Relaxed structures: P63/mmc Hf(0001) on Fm-3m Ag(111)

7 cells of Hf(0001) on 9 of Ag(111), with [1-540] along [10-1]; the film is strained by +2.9% and +2.9% in the plane and −1.0% along its normal. The learned potential PET-MAD placed the film on the substrate, for up to three pairs of terminations. DFT then relaxed up to 6 Å on each side of the interface, with the rest of the substrate held and the rest of the film rigid, and the same atoms of each slab alone.

The interface (Ag45Hf35), relaxed in r2SCAN+rVV10:
80
Lattice="8.6606 0 0 -4.3303 7.5003 0 0 0 35.84" pbc="T T F"
Ag 0.001 1.666 7.01
Ag 2.888 1.666 7.01
Ag 5.775 1.666 7.01
Ag -1.442 4.166 7.01
Ag 1.445 4.166 7.01
Ag 4.332 4.166 7.01
Ag -2.886 6.666 7.01
Ag 0.001 6.666 7.01
Ag 2.888 6.666 7.01
Ag 1.445 2.496 9.369
Ag 4.332 2.496 9.369
Ag 7.218 2.496 9.369
Ag 0.001 4.996 9.369
Ag 2.888 4.996 9.369
Ag 5.775 4.996 9.369
Ag -1.442 7.497 9.369
Ag 1.445 7.497 9.369
Ag 4.332 7.497 9.369
Ag 1.443 0.833 11.719
Ag 4.33 0.833 11.719
Ag 7.217 0.833 11.719
Ag 0 3.334 11.719
Ag 2.887 3.334 11.719
Ag 5.774 3.334 11.719
Ag -1.443 5.834 11.719
Ag 1.443 5.834 11.719
Ag 4.33 5.834 11.719
Ag 5.798 1.623 14.006
Ag 2.855 1.659 14.01
Ag 4.354 4.188 14.007
Ag 0.022 1.636 14.097
Ag -1.404 4.124 14.067
Ag 1.455 4.186 14.065
Ag -2.893 6.646 14.106
Ag -0.032 6.645 14.068
Ag 2.894 6.665 14.093
Ag 4.357 2.493 16.213
Ag 2.808 0.118 16.46
Ag 7.194 2.316 16.455
Ag 1.465 2.636 16.464
Ag -2.726 4.905 16.451
Ag 0.026 4.987 16.536
Ag 3.073 5.018 16.459
Ag 1.335 7.414 16.452
Ag -4.297 7.476 16.568
Hf 4.356 2.461 18.922
Hf -1.182 3.568 18.948
Hf 4.929 5.7 18.945
Hf -0.574 6.721 18.949
Hf 6.876 0.351 18.95
Hf 1.265 1.349 18.95
Hf 1.845 4.604 18.958
Hf 4.978 0.694 21.333
Hf 2.534 2.816 21.337
Hf 5.592 3.877 21.331
Hf -2.443 7.086 21.345
Hf -0.569 1.767 21.35
Hf 0.028 4.965 21.369
Hf 3.118 6.051 21.352
Hf 6.839 0.318 23.836
Hf 1.272 1.389 23.836
Hf 4.365 2.461 23.836
Hf -1.203 3.532 23.836
Hf 1.89 4.604 23.836
Hf 4.983 5.675 23.836
Hf -0.584 6.747 23.836
Hf 4.982 0.673 26.379
Hf -0.586 1.745 26.379
Hf 2.508 2.816 26.379
Hf 5.601 3.888 26.379
Hf 0.033 4.959 26.379
Hf 3.126 6.031 26.379
Hf -2.441 7.102 26.379
Hf 6.836 0.315 28.76
Hf 1.269 1.387 28.76
Hf 4.362 2.458 28.76
Hf -1.206 3.53 28.76
Hf 1.887 4.601 28.76
Hf 4.98 5.673 28.76
Hf -0.587 6.744 28.76

The strained slab of P63/mmc Hf(0001) alone (Hf35), relaxed in r2SCAN+rVV10:
35
Lattice="8.6606 0 0 -4.3303 7.5003 0 0 0 23.04" pbc="T T F"
Hf 6.804 0.341 6.67
Hf 1.236 1.413 6.67
Hf 4.329 2.484 6.67
Hf -1.237 3.555 6.67
Hf 1.855 4.627 6.67
Hf 4.948 5.699 6.669
Hf -0.619 6.77 6.67
Hf 4.966 0.698 9.003
Hf -0.601 1.77 9.003
Hf 2.492 2.841 9.003
Hf 5.586 3.913 9.003
Hf 0.018 4.984 9.003
Hf 3.111 6.055 9.003
Hf -2.456 7.127 9.003
Hf 6.828 0.33 11.519
Hf 1.26 1.401 11.519
Hf 4.353 2.473 11.519
Hf -1.214 3.544 11.519
Hf 1.879 4.615 11.519
Hf 4.972 5.687 11.519
Hf -0.596 6.758 11.519
Hf 4.971 0.685 14.062
Hf -0.597 1.757 14.062
Hf 2.496 2.828 14.062
Hf 5.589 3.9 14.062
Hf 0.022 4.971 14.062
Hf 3.115 6.042 14.062
Hf -2.453 7.114 14.062
Hf 6.825 0.327 16.443
Hf 1.257 1.398 16.443
Hf 4.35 2.47 16.443
Hf -1.217 3.541 16.443
Hf 1.876 4.613 16.443
Hf 4.969 5.684 16.443
Hf -0.599 6.756 16.443
